Relaxed crystal structures

MoO3 (I-42d), relaxed in r2SCAN+U:
{"group": "I-42d", "cell": {"a": 7.138, "c": 10.645}, "sites": [["Mo", "8d", 0.0515, 0.25, 0.125], ["O", "8c", 0, 0, 0.1738], ["O", "16e", 0.1998, 0.181, 0.0028]]}

MoO3 (R3), relaxed in r2SCAN+U:
{"group": "R3", "cell": {"a": 7.288, "c": 18}, "sites": [["Mo", "3a", 0, 0, 0.0185], ["Mo", "9b", 0.3413, 0.1289, 0.1778], ["O", "9b", 0.2438, 0.1181, 0.0666], ["O", "9b", -0.2464, -0.119, 0.1873], ["O", "9b", -0.2441, -0.1299, -0.0626], ["O", "9b", 0.248, 0.13, -0.1832]]}

MoO3 (P212121), relaxed in r2SCAN+U:
{"group": "P2_12_12_1", "cell": {"a": 7.282, "b": 7.287, "c": 10.304}, "sites": [["Mo", "4a", 0.0408, 0.0248, 0.242], ["Mo", "4a", 0.2182, 0.7083, 0.9927], ["O", "4a", 0.0009, 0.2522, 0.1909], ["O", "4a", 0.0098, 0.2434, 0.5589], ["O", "4a", 0.1731, 0.5578, 0.1233], ["O", "4a", 0.1827, 0.9297, 0.1196], ["O", "4a", 0.186, 0.437, 0.3737], ["O", "4a", 0.195, 0.072, 0.369]]}

MoO3 (P63), relaxed in r2SCAN+U:
{"group": "P6_3", "cell": {"a": 7.376, "c": 7.623}, "sites": [["Mo", "6c", 0.4584, -0.0044, 0.278], ["O", "6c", 0.4748, -0.0416, 0.5025], ["O", "6c", 0.4234, 0.2148, 0.2747], ["O", "6c", 0.5777, -0.2069, 0.2275]]}

MoO3 (Pnma), relaxed in r2SCAN+U:
{"group": "Pnma", "cell": {"a": 10.833, "b": 7.316, "c": 5.696}, "sites": [["Mo", "8d", 0.1315, 0.0071, 0.125], ["O", "8d", -0.0208, 0.0282, 0.2167], ["O", "8d", 0.2193, 0.0296, 0.3789], ["O", "4c", 0.1501, 0.25, 0.0113], ["O", "4c", 0.1355, 0.75, 0.1064]]}

MoO3 (P213), relaxed in r2SCAN+U:
{"group": "P2_13", "cell": {"a": 10.327}, "sites": [["Mo", "4a", 0.1444, 0.1444, 0.1444], ["Mo", "12b", 0.135, 0.4115, 0.3688], ["O", "12b", 0.1844, -0.0051, 0.0085], ["O", "12b", 0.8175, 0.0082, -0.0018], ["O", "12b", 0.0711, 0.2581, 0.2484], ["O", "12b", 0.4378, 0.2516, 0.2568]]}

MoO3 (P4bm), relaxed in r2SCAN+U:
{"group": "P4bm", "cell": {"a": 11.963, "c": 4.072}, "sites": [["Mo", "2b", 0.5, 0, 0.082], ["Mo", "8d", 0.0783, 0.2067, 0.0852], ["O", "2b", 0.5, 0, 0.4996], ["O", "8d", 0.0766, 0.2075, 0.5026], ["O", "4c", 0.2873, 0.7873, 0.0157], ["O", "8d", 0.3443, -0.0034, 0.0007], ["O", "8d", 0.1413, 0.0696, 0.0053]]}

MoO3 (Pc), relaxed in r2SCAN+U:
{"group": "Pc", "cell": {"a": 3.902, "b": 12.169, "c": 12.282, "beta": 89.27}, "sites": [["Mo", "2a", 0.06, 0.2381, 0.013], ["Mo", "2a", 0.0613, 0.9544, 0.0959], ["Mo", "2a", 0.0588, 0.821, 0.8113], ["Mo", "2a", 0.0596, 0.5422, 0.9444], ["Mo", "2a", 0.0602, 0.6651, 0.2271], ["O", "2a", 0.5026, 0.2503, 0.001], ["O", "2a", 0.5031, 0.9591, 0.0792], ["O", "2a", 0.5009, 0.8267, 0.7949], ["O", "2a", 0.5014, 0.5459, 0.9272], ["O", "2a", 0.5036, 0.6709, 0.2098], ["O", "2a", 0.0092, 0.5346, 0.2877], ["O", "2a", 0.0036, 0.0391, 0.214], ["O", "2a", -0.0005, 0.7447, 0.3461], ["O", "2a", -0.0001, 0.0942, 0.0023], ["O", "2a", -0.0002, 0.7525, 0.6551], ["O", "2a", -0.003, 0.4069, -0.0056], ["O", "2a", -0.0001, 0.821, 0.1464], ["O", "2a", 0.0035, 0.8916, 0.935], ["O", "2a", -0.0006, 0.683, 0.8578], ["O", "2a", 0.0008, 0.6136, 0.0691]]}

MoO3 (Pc), relaxed in r2SCAN:
{"group": "Pc", "cell": {"a": 3.905, "b": 12.168, "c": 12.287, "beta": 89.22}, "sites": [["Mo", "2a", 0.06, 0.238, 0.013], ["Mo", "2a", 0.0615, 0.9544, 0.0959], ["Mo", "2a", 0.0588, 0.821, 0.8113], ["Mo", "2a", 0.0596, 0.5423, 0.9445], ["Mo", "2a", 0.0602, 0.6649, 0.2272], ["O", "2a", 0.5019, 0.2502, 0.001], ["O", "2a", 0.5025, 0.9591, 0.0791], ["O", "2a", 0.5002, 0.8267, 0.7949], ["O", "2a", 0.5007, 0.546, 0.9273], ["O", "2a", 0.5029, 0.6708, 0.2098], ["O", "2a", 0.009, 0.5344, 0.2875], ["O", "2a", 0.003, 0.0391, 0.2138], ["O", "2a", -0.001, 0.7445, 0.346], ["O", "2a", -0.0005, 0.0943, 0.0021], ["O", "2a", -0.0007, 0.7525, 0.6549], ["O", "2a", -0.0036, 0.4071, -0.0058], ["O", "2a", -0.0004, 0.8212, 0.1464], ["O", "2a", 0.0031, 0.8915, 0.9349], ["O", "2a", -0.0012, 0.6831, 0.8575], ["O", "2a", 0.0002, 0.6137, 0.0689]]}

MoO3 (Pna21), relaxed in r2SCAN+U:
{"group": "Pna2_1", "cell": {"a": 12.538, "b": 12.587, "c": 7.215}, "sites": [["Mo", "4a", 0.0254, 0.4793, 0.0163], ["Mo", "4a", 0.1101, 0.1982, 0.0131], ["Mo", "4a", 0.8261, 0.0645, 0.028], ["Mo", "4a", 0.9609, 0.7834, 0.0112], ["Mo", "4a", 0.2408, 0.9147, 0.0272], ["O", "4a", 0.02, 0.5218, 0.269], ["O", "4a", 0.0996, 0.1958, 0.2739], ["O", "4a", 0.7667, 0.0842, 0.2638], ["O", "4a", 0.948, 0.7842, 0.2691], ["O", "4a", 0.1836, 0.9289, 0.2668], ["O", "4a", 0.2968, 0.7898, 0.0483], ["O", "4a", 0.222, 0.2774, -0.0102], ["O", "4a", 0.3533, 0.9938, 0.0525], ["O", "4a", 0.0172, 0.344, 0.0566], ["O", "4a", 0.6611, 0.0054, -0.0194], ["O", "4a", 1.0055, 0.6543, -0.0187], ["O", "4a", 0.1554, 0.0694, -0.0157], ["O", "4a", 0.9413, 0.1385, 0.0514], ["O", "4a", 0.8716, 0.9358, 0.0512], ["O", "4a", 0.0781, 0.8552, -0.0152]]}
